Relaxed structures from a DFT study of Cd on B's site in free-standing monolayer h-BN

They can include metastable forms and reference structures, such as a clean host or a free molecule. Learned potentials proposed many of the starting structures, and made any amorphous part.

A slab (B80CdN81, charge -1), relaxed in rev-vdW-DF2:
162
Lattice="22.5838 0 0 -11.2919 19.5581 0 0 0 16" pbc="T T F"
N -2.51 10.139 6.732
N 0 10.139 6.706
N 2.51 10.139 6.726
B -3.765 10.865 6.75
B -1.255 10.863 6.702
B 1.255 10.863 6.699
B 3.765 10.865 6.743
N -3.766 12.315 6.732
N -1.255 12.314 6.68
N 1.255 12.314 6.678
N 3.766 12.315 6.727
B -2.512 13.04 6.703
B 0 13.039 6.675
B 2.512 13.04 6.699
N -2.512 14.489 6.709
N 0 14.488 6.68
N 2.512 14.489 6.707
B -1.257 15.213 6.703
B 1.257 15.214 6.702
N -1.256 16.662 6.732
N 1.256 16.662 6.732
B 0 17.386 6.749
B 10.035 0 6.834
B 12.549 0 6.835
N -3.764 7.966 6.834
N -1.255 7.964 6.798
N 1.255 7.964 6.795
N 3.764 7.966 6.827
B -5.017 8.691 6.835
B -2.508 8.688 6.783
B 0 8.686 6.761
B 2.508 8.688 6.778
B 5.017 8.691 6.827
N -5.019 10.141 6.796
N 5.02 10.141 6.788
B -6.274 10.868 6.835
B 6.274 10.868 6.827
N -6.275 12.315 6.834
N 6.275 12.315 6.828
B -5.022 13.042 6.784
B 5.022 13.042 6.779
N -5.022 14.489 6.8
N 5.022 14.49 6.796
B -3.769 15.215 6.765
B 3.769 15.215 6.762
N -3.767 16.663 6.799
N 3.767 16.663 6.798
B -2.514 17.387 6.784
B 2.514 17.387 6.783
N -2.511 18.835 6.833
N 0 18.835 6.796
N 2.511 18.835 6.834
B 7.523 0 6.92
B 15.061 0 6.922
N 10.035 1.449 6.88
N 12.549 1.449 6.882
B 8.775 2.171 6.933
B 11.292 2.171 6.892
B 13.808 2.171 6.936
N 11.292 3.621 6.921
B 10.035 4.344 6.934
B 12.549 4.344 6.937
N 7.526 5.794 6.95
N 10.036 5.795 6.936
N 12.547 5.795 6.939
B -3.761 6.515 6.921
B -1.253 6.512 6.905
B 1.253 6.511 6.902
B 3.761 6.515 6.915
B 6.267 6.514 6.928
B 8.78 6.518 6.932
B 11.292 6.519 6.935
B 13.804 6.518 6.937
B 16.316 6.514 6.936
N 6.272 7.966 6.874
N 8.782 7.969 6.916
N 11.292 7.969 6.936
N 13.802 7.969 6.921
N 16.312 7.966 6.882
B 7.526 8.693 6.886
B 10.037 8.696 6.932
B 12.547 8.696 6.935
B 15.057 8.693 6.893
N 7.529 10.143 6.874
N 15.055 10.143 6.882
B 8.784 10.873 6.93
B 13.8 10.873 6.934
B -7.53 13.044 6.921
B 7.53 13.044 6.916
B -6.279 15.217 6.906
B 6.279 15.217 6.904
B -5.026 17.388 6.906
B 5.026 17.388 6.905
N 7.522 1.449 6.972
N 15.062 1.449 6.975
N 8.78 3.621 6.952
N 13.803 3.621 6.956
B 7.521 4.342 6.985
B 15.063 4.342 6.991
N -2.511 5.796 6.966
N 0 5.793 6.968
N 2.511 5.796 6.961
N 5.015 5.79 6.967
N 15.058 5.794 6.957
N 17.568 5.79 6.975
N 10.037 10.144 6.951
N 12.546 10.144 6.954
B 11.292 10.874 6.987
N 8.785 12.32 6.969
N 13.798 12.32 6.973
N -7.528 14.486 6.966
N 7.528 14.486 6.963
N -6.275 16.661 6.971
N 6.275 16.662 6.969
N -5.017 18.835 6.965
N 5.017 18.835 6.966
B 6.259 2.168 7.08
B 16.325 2.168 7.084
N 6.27 3.62 7.058
N 16.313 3.62 7.064
B 2.508 4.348 7.147
B 5.007 4.336 7.078
B 17.577 4.336 7.084
N 11.292 12.318 7.061
B 10.04 13.054 7.08
B 12.543 13.054 7.082
B 8.78 15.212 7.149
B -6.272 19.556 7.15
N 5.014 1.449 7.216
N 17.57 1.449 7.219
N 3.761 3.618 7.214
N 18.822 3.618 7.218
B -2.508 4.348 7.151
B 0 4.347 7.191
N 10.04 14.492 7.216
N 12.544 14.492 7.217
B -8.78 15.212 7.151
B -7.527 17.385 7.193
B 7.527 17.385 7.192
B 6.272 19.556 7.151
N -1.267 3.648 7.301
N 1.267 3.648 7.299
N -8.766 16.636 7.301
N 8.766 16.636 7.301
N -7.499 18.831 7.3
N 7.499 18.831 7.301
B 3.741 2.16 7.387
B 18.843 2.16 7.39
B 11.292 15.238 7.389
N 2.52 1.455 7.729
N 20.064 1.455 7.73
N 11.292 16.649 7.73
B -1.25 2.254 7.792
B 1.25 2.254 7.791
B -9.965 17.349 7.792
B 9.965 17.348 7.792
B -8.715 19.514 7.791
B 8.715 19.514 7.793
N 0 1.789 8.261
N -9.743 18.664 8.26
N 9.743 18.663 8.261
Cd 0 0 9.325

A slab (B80CdN81, charge -2, net moment 1 μB), relaxed in rev-vdW-DF2:
162
Lattice="22.5838 0 0 -11.2919 19.5581 0 0 0 16" pbc="T T F"
N -2.51 10.14 6.632
N 0 10.139 6.61
N 2.51 10.14 6.633
B -3.764 10.865 6.65
B -1.255 10.863 6.603
B 1.255 10.863 6.603
N -3.765 12.315 6.633
N -1.255 12.314 6.58
N 1.255 12.314 6.581
N 3.765 12.315 6.635
B -2.511 13.04 6.603
B 0 13.039 6.576
B 2.511 13.04 6.605
N -2.511 14.488 6.61
N 0 14.488 6.581
N 2.511 14.488 6.612
B -1.257 15.213 6.604
B 1.257 15.213 6.605
N -1.256 16.661 6.633
N 1.256 16.661 6.634
B 10.034 -0.002 6.734
B 12.55 -0.002 6.735
N -3.763 7.967 6.736
N -1.254 7.965 6.705
N 1.254 7.965 6.705
N 3.764 7.967 6.735
B -5.016 8.69 6.734
B -2.507 8.687 6.687
B 0 8.686 6.669
B 2.507 8.687 6.687
B 5.016 8.69 6.734
N -5.019 10.141 6.694
N 5.019 10.141 6.695
B -6.274 10.869 6.735
B 3.764 10.865 6.651
B 6.274 10.869 6.736
N -6.274 12.315 6.737
N 6.274 12.315 6.74
B -5.022 13.043 6.689
B 5.022 13.043 6.691
N -5.021 14.489 6.707
N 5.021 14.489 6.71
B -3.769 15.215 6.671
B 3.77 15.215 6.674
N -3.766 16.662 6.706
N 3.766 16.662 6.71
B -2.515 17.386 6.688
B 0 17.385 6.651
B 2.515 17.386 6.691
N -2.511 18.834 6.735
N 0 18.834 6.694
N 2.511 18.834 6.738
N 10.035 1.448 6.777
N 12.549 1.448 6.779
B 8.774 2.169 6.833
B 11.292 2.17 6.789
B 13.81 2.169 6.835
N 11.292 3.621 6.816
B 10.034 4.343 6.832
B 12.55 4.343 6.833
N 10.036 5.794 6.834
N 12.548 5.794 6.835
B -3.758 6.513 6.827
B -1.252 6.51 6.816
B 1.252 6.51 6.816
B 3.758 6.513 6.826
B 6.265 6.514 6.833
B 8.778 6.518 6.833
B 11.292 6.519 6.833
B 13.806 6.518 6.833
B 16.319 6.514 6.834
N 6.272 7.967 6.778
N 8.782 7.969 6.817
N 11.292 7.969 6.835
N 13.802 7.969 6.817
N 16.312 7.967 6.778
B 7.525 8.694 6.79
B 10.036 8.697 6.834
B 12.548 8.697 6.834
B 15.059 8.694 6.79
N 7.528 10.143 6.78
N 15.056 10.143 6.779
B 8.784 10.875 6.837
B 13.8 10.875 6.836
B -7.53 13.047 6.829
B 7.53 13.047 6.832
B -6.28 15.219 6.818
B 6.28 15.219 6.822
B -5.028 17.387 6.817
B 5.028 17.387 6.821
B -3.772 19.556 6.826
B 3.772 19.556 6.83
N 7.523 1.448 6.874
N 15.061 1.448 6.877
N 8.78 3.62 6.851
N 13.804 3.62 6.852
B 7.519 4.341 6.887
B 15.065 4.341 6.889
N -2.51 5.796 6.876
N 0 5.794 6.88
N 2.51 5.796 6.875
N 5.015 5.791 6.874
N 7.525 5.793 6.851
N 15.058 5.793 6.852
N 17.569 5.791 6.875
N 10.037 10.144 6.854
N 12.547 10.144 6.854
B 11.292 10.876 6.891
N 8.784 12.32 6.879
N 13.8 12.319 6.878
N -7.527 14.486 6.879
N 7.527 14.486 6.882
N -6.273 16.661 6.881
N 6.274 16.661 6.885
N -5.017 18.834 6.876
N 5.017 18.834 6.88
B 6.256 2.166 6.983
B 16.328 2.166 6.987
N 6.27 3.62 6.961
N 16.314 3.62 6.963
B 5.004 4.334 6.983
B 17.58 4.334 6.986
N 11.292 12.318 6.966
B 10.04 13.058 6.989
B 12.544 13.058 6.988
N 5.015 1.448 7.116
N 17.569 1.448 7.119
N 3.762 3.619 7.115
N 18.822 3.619 7.118
B -2.502 4.343 7.058
B 0 4.341 7.095
B 2.502 4.343 7.056
N 10.039 14.491 7.121
N 12.546 14.491 7.12
B -8.781 15.219 7.06
B 8.782 15.219 7.062
B -7.532 17.388 7.096
B 7.533 17.388 7.099
B -6.279 19.553 7.057
B 6.279 19.553 7.061
N -1.264 3.644 7.198
N 1.265 3.644 7.197
N -8.768 16.641 7.2
N 8.768 16.641 7.202
N -7.503 18.831 7.199
N 7.504 18.831 7.202
B 3.736 2.157 7.282
B 18.848 2.157 7.285
B 11.292 15.244 7.287
N 2.521 1.456 7.598
N 20.063 1.456 7.6
N 11.292 16.647 7.601
B -1.234 2.225 7.657
B 1.235 2.225 7.656
B -9.982 17.376 7.658
B 9.983 17.376 7.659
B -8.747 19.515 7.657
B 8.748 19.515 7.658
N 0 1.714 8.08
N -9.807 18.702 8.08
N 9.809 18.702 8.081
Cd 0.001 0.001 9.424
